Relaxed surfaces of Ti4ScCo3Pd12 (R3m)

Miller indices refer to the conventional cell with roughly a = 5.4 Å, c = 33.0 Å. A slab's termination, or an adsorbate's site, needn't be the most stable one. Unless it was free, the lattice is the bulk crystal's, which may come from another functional.

A (0001) slab (3 Co, 12 Pd, 1 Sc and 4 Ti atoms, net moment 2.8 μB), relaxed in PBEsol with the first 4 atoms held:
20
Lattice="5.4277 0 0 -2.7139 4.7005 0 0 0 23.6159" pbc="T T F"
Pd 0 1.552 11.97
Pd -1.37 3.925 11.97
Pd 1.37 3.925 11.97
Ti 2.714 1.567 12.066
Sc 0 0 7.459
Pd -1.342 2.359 7.484
Pd 1.342 2.359 7.484
Pd 0 4.683 7.484
Ti 0 3.134 9.617
Pd 1.369 0.791 9.75
Pd 4.058 0.791 9.75
Pd 2.714 3.119 9.75
Co 1.348 0.778 14.073
Co 4.079 0.778 14.073
Ti 0 3.134 14.076
Co 2.714 3.144 14.073
Ti 0 0 15.905
Pd -1.355 2.351 16.152
Pd 1.355 2.351 16.152
Pd 0 4.699 16.152

A (01-12) slab (9 Co, 36 Pd, 3 Sc and 12 Ti atoms, net moment 8.7 μB), relaxed in PBEsol with the first 20 atoms held:
60
Lattice="5.4277 0 0 0 11.4413 0 0 0 27.538" pbc="T T F"
Co 1.348 10.797 11.971
Co 4.08 10.797 11.971
Pd 1.344 8.35 12.89
Pd 4.084 8.35 12.89
Ti 2.714 5.955 13.03
Pd 0 5.988 13.059
Pd 1.351 3.577 13.171
Pd 4.077 3.577 13.171
Ti 0 1.098 13.276
Pd 2.714 1.165 13.266
Co 0 10.157 14.217
Ti 2.714 10.164 14.229
Pd 2.714 7.7 15.172
Ti 0 7.797 15.184
Pd 1.341 5.352 15.293
Pd 4.087 5.352 15.293
Pd 0 2.936 15.422
Sc 2.714 2.928 15.427
Pd 1.332 0.509 15.567
Pd 4.096 0.509 15.567
Co 1.529 0.641 7.958
Co 3.899 0.641 7.958
Pd 1.369 9.615 8.387
Pd 4.059 9.615 8.387
Pd 2.714 7.291 8.476
Pd 0 2.53 8.616
Pd 1.348 4.909 8.553
Pd 4.08 4.909 8.553
Ti 0 7.316 8.643
Ti 2.714 2.548 8.878
Ti 0 11.421 9.865
Co 2.714 11.379 9.88
Ti 2.714 9.039 10.594
Pd 1.374 6.637 10.743
Pd 4.054 6.637 10.743
Pd 0 8.966 10.682
Sc 0 4.231 10.799
Pd 2.714 4.255 10.872
Pd 1.375 1.83 11.052
Pd 4.053 1.83 11.052
Co 1.339 9.513 16.435
Co 4.089 9.513 16.435
Pd 1.374 7.046 17.409
Pd 4.054 7.046 17.409
Pd 2.714 4.671 17.599
Pd 1.361 2.277 17.738
Pd 4.067 2.277 17.738
Ti 0 4.635 17.692
Ti 2.714 11.241 17.848
Pd 0 11.351 17.774
Ti 0 8.939 18.472
Co 2.714 8.923 18.547
Ti 2.714 6.352 19.514
Pd 0 6.376 19.669
Pd 1.355 4.051 19.874
Pd 4.073 4.051 19.874
Pd 2.714 1.515 19.975
Sc 0 1.563 19.966
Pd 1.38 10.522 20.05
Pd 4.048 10.522 20.05

A (10-11) slab (9 Co, 36 Pd, 3 Sc and 12 Ti atoms, net moment 8.1 μB), relaxed in PBEsol with the first 24 atoms held:
60
Lattice="5.4277 0 0 -2.7139 11.1148 0 0 0 28.7492" pbc="T T F"
Pd 0 1.849 11.955
Ti 2.714 1.792 11.992
Pd -1.373 6.499 12.104
Pd 1.373 6.499 12.104
Sc 0 4.339 13.212
Pd 2.714 4.344 13.204
Pd -1.344 8.923 13.343
Pd 1.344 8.923 13.343
Ti 0 0.01 13.828
Co 2.714 -0.001 13.82
Pd 1.382 2.187 14.324
Pd 4.046 2.187 14.324
Ti 2.714 6.793 14.445
Pd 0 6.835 14.458
Pd 1.351 4.677 15.541
Pd 4.077 4.677 15.541
Pd 2.714 9.258 15.692
Ti 0 9.351 15.664
Co 1.348 0.333 16.162
Co 4.08 0.333 16.162
Ti 0 2.455 16.646
Pd 2.714 2.512 16.609
Pd -1.341 7.162 16.757
Pd 1.341 7.162 16.757
Pd -1.343 5.912 7.513
Pd 1.343 5.912 7.513
Pd 0 3.738 8.452
Sc 2.714 3.748 8.485
Pd -1.379 8.391 8.72
Pd 1.379 8.391 8.72
Ti 0 10.527 9.497
Co 2.714 10.472 9.544
Pd 1.34 1.562 9.645
Pd 4.087 1.562 9.645
Ti 0 6.125 9.712
Pd 2.714 6.224 9.779
Pd 1.365 4.032 10.839
Pd 4.063 4.032 10.839
Ti 2.714 8.672 11.01
Pd 0 8.586 11.068
Co -1.297 10.822 11.571
Co 1.297 10.822 11.571
Pd 0 5.054 17.896
Sc 2.714 5.079 17.972
Pd -1.374 9.523 18.009
Pd 1.374 9.523 18.009
Co 0 0.633 18.368
Ti 2.714 0.615 18.394
Pd 1.331 2.878 18.911
Pd 4.097 2.878 18.911
Ti 0 7.394 19.079
Pd 2.714 7.554 19.376
Ti 2.714 10.105 20.221
Pd 1.366 5.311 20.299
Pd 4.062 5.311 20.299
Pd 0 9.803 20.348
Co 1.417 0.893 20.497
Co 4.011 0.893 20.497
Ti 2.714 2.98 21.045
Pd 0 3 21.214

A (10-14) slab (9 Co, 36 Pd, 3 Sc and 12 Ti atoms, net moment 8.1 μB), relaxed in PBEsol with the first 20 atoms held:
60
Lattice="5.4277 0 0 0 12.6635 0 0 0 25.8273" pbc="T T F"
Pd 1.332 12.552 11.534
Pd 4.096 12.552 11.534
Pd 1.363 2.652 11.751
Pd 4.065 2.652 11.751
Co 0 10.333 11.869
Ti 2.714 10.346 11.873
Pd 1.373 5.41 11.969
Pd 4.055 5.41 11.969
Pd 1.344 8.12 12.231
Pd 4.084 8.12 12.231
Pd 0 1.031 13.54
Ti 2.714 0.992 13.595
Sc 0 3.809 13.794
Pd 2.714 3.81 13.784
Co 1.366 11.503 13.925
Co 4.062 11.503 13.925
Ti 2.714 6.544 14.039
Pd 0 6.587 14.035
Ti 0 9.371 14.232
Pd 2.714 9.295 14.293
Pd 1.353 10.181 7.474
Pd 4.075 10.181 7.474
Pd 1.338 0.264 7.653
Pd 4.09 0.264 7.653
Pd 1.342 3.098 7.913
Pd 4.086 3.098 7.913
Pd 1.382 5.865 8.133
Pd 4.046 5.865 8.133
Ti 0 8.113 8.08
Co 2.714 8.131 8.142
Ti 0 11.41 9.42
Pd 2.714 11.373 9.449
Sc 2.714 1.49 9.627
Pd 0 1.473 9.658
Ti 0 4.194 9.836
Pd 2.714 4.281 9.919
Co 1.3 9.244 9.882
Co 4.128 9.244 9.882
Pd 0 6.961 10.246
Ti 2.714 6.981 10.151
Pd 1.384 2.239 15.576
Pd 4.043 2.239 15.576
Pd 1.355 4.979 15.932
Pd 4.073 4.979 15.932
Ti 0 12.647 15.93
Co 2.714 12.63 15.866
Pd 1.356 7.708 16.122
Pd 4.072 7.708 16.122
Pd 1.375 10.418 16.324
Pd 4.053 10.418 16.324
Ti 0 3.237 17.531
Pd 2.714 3.305 17.677
Co 1.297 1.014 17.794
Co 4.13 1.014 17.794
Ti 0 8.938 17.947
Sc 2.714 6.112 17.964
Pd 0 6.216 17.961
Ti 2.714 11.843 18.15
Pd 2.714 8.964 18.193
Pd 0 11.547 18.407
